Relaxed structures: I41md NbP(103) on P-3m1 TiTe2(0001)

3 cells of NbP(103) on 6 of TiTe2(0001), with [31-1] along [11-20]; the film is strained by +0.9% and −2.9% in the plane and +0.7% along its normal. The learned potential PET-MAD placed the film on the substrate, for up to three pairs of terminations. DFT then relaxed up to 6 Å on each side of the interface, with the rest of the substrate held and the rest of the film rigid, and the same atoms of each slab alone.

The interface (30 Nb, 30 P, 24 Te and 12 Ti atoms), relaxed in r2SCAN+rVV10:
96
Lattice="-7.5647 0 0 1.8912 -9.8268 0 0 0 38.4" pbc="T T F"
Te -3.789 -8.739 7.505
Te -0.006 -8.739 7.505
Te -5.68 -5.464 7.505
Te -1.898 -5.464 7.505
Te -3.789 -2.188 7.505
Te -0.006 -2.188 7.505
Ti -3.793 -6.565 9.222
Ti -0.011 -6.565 9.222
Ti -5.684 -3.289 9.222
Ti -1.902 -3.289 9.222
Ti -3.793 -0.014 9.222
Ti -0.011 -0.014 9.222
Te -5.681 -7.645 10.93
Te -1.899 -7.645 10.93
Te -3.79 -4.369 10.93
Te -0.008 -4.369 10.93
Te -5.681 -1.093 10.93
Te -1.899 -1.093 10.93
Te -3.832 -8.678 14.097
Te -0.041 -8.724 14.081
Te -1.896 -5.483 14.085
Te -5.646 -5.431 14.12
Te -3.776 -2.188 14.068
Te 0.028 -2.142 14.1
Ti -1.972 -9.806 15.704
Ti -1.848 -3.304 15.697
Ti 1.834 -9.782 15.787
Ti -3.792 -6.512 15.809
Ti 0.032 -6.54 15.77
Ti -5.64 -3.223 15.79
Te 0.034 -4.351 17.395
Te -2.006 -1.093 17.406
Te -5.724 -1.045 17.429
Te -1.921 -7.664 17.507
Te -5.696 -7.586 17.491
Te -3.64 -4.301 17.57
P 0.14 -9.083 19.981
P -0.565 -5.754 20.025
P -1.096 -2.511 20.001
P -4.243 -8.437 20.509
Nb -1.857 -7.779 20.501
P -4.914 -5.156 20.544
Nb -2.555 -4.458 20.529
P -5.478 -1.856 20.537
Nb -3.097 -1.224 20.591
Nb 1.25 -7.117 21.13
Nb 0.646 -3.828 21.185
Nb 0.019 -0.576 21.183
P -1.881 -9.492 22.407
P -2.518 -6.218 22.385
P -3.135 -2.941 22.426
P 1.206 -8.825 23.036
Nb -3.937 -8.234 23.029
P 0.582 -5.574 23.039
Nb -4.564 -4.959 23.041
P -0.045 -2.287 23.056
Nb -5.19 -1.685 23.058
Nb -0.854 -7.566 23.678
Nb -1.475 -4.298 23.683
Nb -2.106 -1.012 23.681
P -4.631 -6.685 24.916
P -5.265 -3.411 24.924
P -5.894 -0.129 24.919
P -0.916 -9.287 25.571
Nb 1.516 -8.694 25.56
P -1.547 -6.011 25.571
Nb 0.885 -5.419 25.56
P -2.177 -2.736 25.571
Nb 0.255 -2.143 25.56
Nb -2.965 -8.025 26.212
Nb -3.595 -4.75 26.212
Nb -4.226 -1.474 26.212
P 0.859 -7.133 27.447
P 0.229 -3.857 27.447
P -0.402 -0.582 27.447
P -3.054 -9.757 28.064
Nb -0.59 -9.154 28.082
P -3.684 -6.481 28.064
Nb -1.22 -5.878 28.082
P -4.315 -3.205 28.064
Nb -1.851 -2.603 28.082
Nb -5.098 -8.499 28.85
Nb -5.729 -5.223 28.85
Nb -6.359 -1.948 28.85
P -1.326 -7.605 29.975
P -1.957 -4.329 29.975
P -2.587 -1.054 29.975
Nb -2.677 -9.591 30.43
Nb -3.308 -6.315 30.43
Nb -3.938 -3.039 30.43
Nb 0.474 -8.931 30.899
P -5.579 -6.933 30.949
Nb -0.156 -5.655 30.899
P -6.209 -3.657 30.949
Nb -0.787 -2.38 30.899
P -6.84 -0.381 30.949

The strained slab of I41md NbP(103) alone (30 Nb and 30 P atoms), relaxed in r2SCAN+rVV10:
60
Lattice="-7.5647 0 0 1.8912 -9.8268 0 0 0 25.6" pbc="T T F"
P 0.092 -9.045 7.254
P -0.539 -5.77 7.254
P -1.169 -2.494 7.254
P -4.207 -8.387 7.857
P -4.837 -5.112 7.857
P -5.467 -1.836 7.857
Nb -1.824 -7.736 8.027
Nb -2.454 -4.461 8.027
Nb -3.085 -1.185 8.027
Nb 1.281 -7.092 8.48
Nb 0.651 -3.816 8.48
Nb 0.021 -0.54 8.48
P -1.882 -9.473 9.836
P -2.513 -6.197 9.836
P -3.143 -2.921 9.836
P 1.217 -8.817 10.373
Nb -3.942 -8.217 10.401
P 0.587 -5.541 10.373
Nb -4.572 -4.941 10.401
P -0.044 -2.266 10.372
Nb -5.202 -1.666 10.401
Nb -0.831 -7.546 11.049
Nb -1.461 -4.27 11.049
Nb -2.092 -0.994 11.049
P -4.633 -6.666 12.28
P -5.263 -3.39 12.28
P -5.893 -0.115 12.28
P -0.909 -9.269 12.927
Nb 1.523 -8.677 12.916
P -1.54 -5.994 12.927
Nb 0.893 -5.401 12.916
P -2.17 -2.718 12.927
Nb 0.262 -2.125 12.916
Nb -2.958 -8.008 13.569
Nb -3.588 -4.732 13.569
Nb -4.219 -1.456 13.569
P 0.866 -7.115 14.803
P 0.236 -3.839 14.803
P -0.395 -0.564 14.803
P -3.047 -9.739 15.421
Nb -0.583 -9.136 15.438
P -3.677 -6.463 15.421
Nb -1.213 -5.861 15.438
P -4.308 -3.187 15.421
Nb -1.843 -2.585 15.438
Nb -5.091 -8.481 16.206
Nb -5.721 -5.206 16.206
Nb -6.352 -1.93 16.206
P -1.319 -7.587 17.332
P -1.949 -4.311 17.332
P -2.58 -1.036 17.332
Nb -2.67 -9.573 17.787
Nb -3.301 -6.297 17.787
Nb -3.931 -3.022 17.787
Nb 0.481 -8.913 18.255
P -5.572 -6.915 18.305
Nb -0.149 -5.637 18.255
P -6.202 -3.639 18.305
Nb -0.78 -2.362 18.255
P -6.832 -0.364 18.305
